Relaxed structures: P4/mmm K2PtCl4(111) on P4/mmm K2PdCl4(111)

1 cell of K2PtCl4(111) on 1 of K2PdCl4(111), with [10-1] along [01-1]; the film is strained by +0.4% and −0.1% in the plane and −0.3% along its normal. The learned potential PET-MAD placed the film on the substrate, for up to three pairs of terminations. DFT then relaxed up to 6 Å on each side of the interface, with the rest of the substrate held and the rest of the film rigid, and the same atoms of each slab alone.

The interface (48 Cl, 24 K, 6 Pd and 6 Pt atoms), relaxed in r2SCAN+rVV10:
84
Lattice="8.0715 0 0 -1.9933 7.8215 0 0 0 50.4" pbc="T T F"
Cl 6.5 1.218 6.598
Pd 7.952 0.09 7.997
Cl 1.327 1.905 7.982
Cl 4.553 6.061 7.991
K 4.029 0.141 8.06
K 6.932 3.882 8.063
Cl -0.602 6.741 9.334
Cl 4.53 2.749 9.731
K 1.922 1.602 11.135
K 4.999 5.561 11.14
Pd 5.972 1.633 11.162
Cl -0.672 3.462 11.156
Cl 2.558 7.62 11.157
Cl 7.401 0.521 12.608
Cl 2.566 4.278 12.811
Cl 2.566 1.346 14.268
K -0.049 3.174 14.268
Pd 3.987 3.174 14.268
Cl 5.407 5.002 14.268
K 2.99 7.085 14.268
Cl 5.407 2.07 15.725
Cl 0.573 5.827 15.928
K 2.99 0.813 17.385
Cl 0.573 2.895 17.385
Pd 1.993 4.723 17.385
K 6.029 4.723 17.385
Cl 3.414 6.551 17.385
Cl 3.414 3.619 18.842
Cl -1.421 7.376 19.045
Cl 3.407 0.291 20.508
K 0.987 2.374 20.508
Cl 6.643 4.453 20.51
Pd -0.005 6.281 20.511
K 4.026 6.284 20.508
Cl 1.411 5.183 21.979
Cl 6.625 1.133 22.162
K 4.008 0.039 23.627
Pd 8.039 0.038 23.634
Cl 1.39 1.866 23.628
K 7.043 3.943 23.629
Cl 4.626 6.029 23.629
Cl -0.609 6.761 25.102
Cl 4.596 2.718 25.279
K 1.974 1.626 26.746
Pt 6.008 1.622 26.747
Cl -0.645 3.449 26.747
K 5.008 5.53 26.745
Cl 2.595 7.618 26.747
Cl 7.418 0.528 28.219
Cl 2.538 4.323 28.399
Cl 2.537 1.396 29.862
K -0.075 3.231 29.866
Pt 3.959 3.22 29.856
Cl 5.374 5.05 29.862
K 2.952 7.125 29.868
Cl 5.386 2.113 31.3
Cl 0.471 5.928 31.555
K 2.915 0.9 32.986
Cl 0.497 2.978 32.986
Pt 1.918 4.806 32.984
K 5.95 4.805 32.986
Cl 3.335 6.638 32.989
Cl 3.359 3.688 34.42
Cl -1.556 7.503 34.675
Cl 3.302 0.391 36.108
K 0.888 2.475 36.106
Cl 6.542 4.553 36.106
Pt -0.109 6.381 36.104
K 3.923 6.38 36.106
Cl 1.332 5.263 37.54
Cl 6.482 1.257 37.795
Pt 7.929 0.135 39.212
K 3.896 0.157 39.237
Cl 1.272 1.972 39.22
K 6.911 4.037 39.238
Cl 4.506 6.129 39.217
Cl -0.697 6.838 40.645
Cl 4.393 2.883 41.016
K 1.741 1.654 42.315
K 4.926 5.759 42.314
Pt 5.885 1.724 42.374
Cl -0.78 3.57 42.392
Cl 2.447 7.727 42.388
Cl 7.326 0.603 43.794

The slab of P4/mmm K2PdCl4(111) alone (24 Cl, 12 K and 6 Pd atoms), relaxed in r2SCAN+rVV10:
42
Lattice="8.0715 0 0 -1.9933 7.8215 0 0 0 32" pbc="T T F"
Cl 6.5 1.218 6.768
K 4.029 0.141 8.231
Pd 7.952 0.09 8.168
Cl 1.327 1.905 8.152
K 6.932 3.882 8.233
Cl 4.553 6.061 8.162
Cl -0.602 6.741 9.504
Cl 4.53 2.749 9.901
K 1.922 1.602 11.305
Pd 5.972 1.633 11.332
Cl -0.672 3.462 11.326
K 4.999 5.561 11.311
Cl 2.558 7.62 11.328
Cl 7.401 0.521 12.779
Cl 2.566 4.278 12.982
Cl 2.566 1.346 14.439
K -0.049 3.174 14.439
Pd 3.987 3.174 14.439
Cl 5.407 5.002 14.439
K 2.99 7.085 14.439
Cl 5.407 2.07 15.896
Cl 0.573 5.827 16.099
K 2.99 0.813 17.556
Cl 0.573 2.895 17.556
Pd 1.993 4.723 17.556
K 6.029 4.723 17.556
Cl 3.414 6.551 17.556
Cl 3.414 3.619 19.013
Cl -1.421 7.376 19.216
Cl 3.424 0.277 20.664
K 0.979 2.337 20.686
Cl 6.651 4.435 20.664
Pd 0.012 6.262 20.657
K 4.057 6.293 20.684
Cl 1.452 5.139 22.086
Cl 6.583 1.154 22.487
Cl 1.424 1.831 23.83
K -0.954 4.018 23.758
Cl 4.654 5.987 23.828
K 1.948 7.748 23.754
Pd -1.97 7.802 23.822
Cl -0.525 6.678 25.232

The strained slab of P4/mmm K2PtCl4(111) alone (24 Cl, 12 K and 6 Pt atoms), relaxed in r2SCAN+rVV10:
42
Lattice="8.0715 0 0 -1.9933 7.8215 0 0 0 32" pbc="T T F"
Cl 4.536 2.773 6.767
K 2.05 1.727 8.221
Pt 5.972 1.659 8.185
Cl -0.659 3.473 8.175
K 4.936 5.444 8.22
Cl 2.575 7.637 8.18
Cl 7.46 0.504 9.551
Cl 2.497 4.359 9.908
Cl 2.517 1.415 11.331
K -0.115 3.219 11.294
Pt 3.936 3.243 11.334
Cl 5.356 5.069 11.329
K 2.955 7.17 11.3
Cl 5.378 2.125 12.754
Cl 0.463 5.94 13.009
K 2.906 0.911 14.44
Cl 0.489 2.989 14.44
Pt 1.909 4.818 14.438
K 5.942 4.817 14.44
Cl 3.327 6.649 14.442
Cl 3.351 3.7 15.874
Cl -1.564 7.515 16.129
Cl 3.293 0.403 17.562
K 0.88 2.486 17.559
Cl 6.533 4.564 17.559
Pt -0.117 6.393 17.557
K 3.915 6.392 17.559
Cl 1.324 5.275 18.994
Cl 6.474 1.268 19.248
Pt 7.921 0.146 20.666
K 3.887 0.168 20.691
Cl 1.264 1.983 20.673
K 6.903 4.048 20.692
Cl 4.497 6.141 20.671
Cl -0.705 6.849 22.099
Cl 4.385 2.895 22.469
K 1.733 1.665 23.769
Pt 5.877 1.735 23.828
Cl -0.789 3.581 23.846
K 4.918 5.77 23.768
Cl 2.439 7.739 23.842
Cl 7.318 0.614 25.248
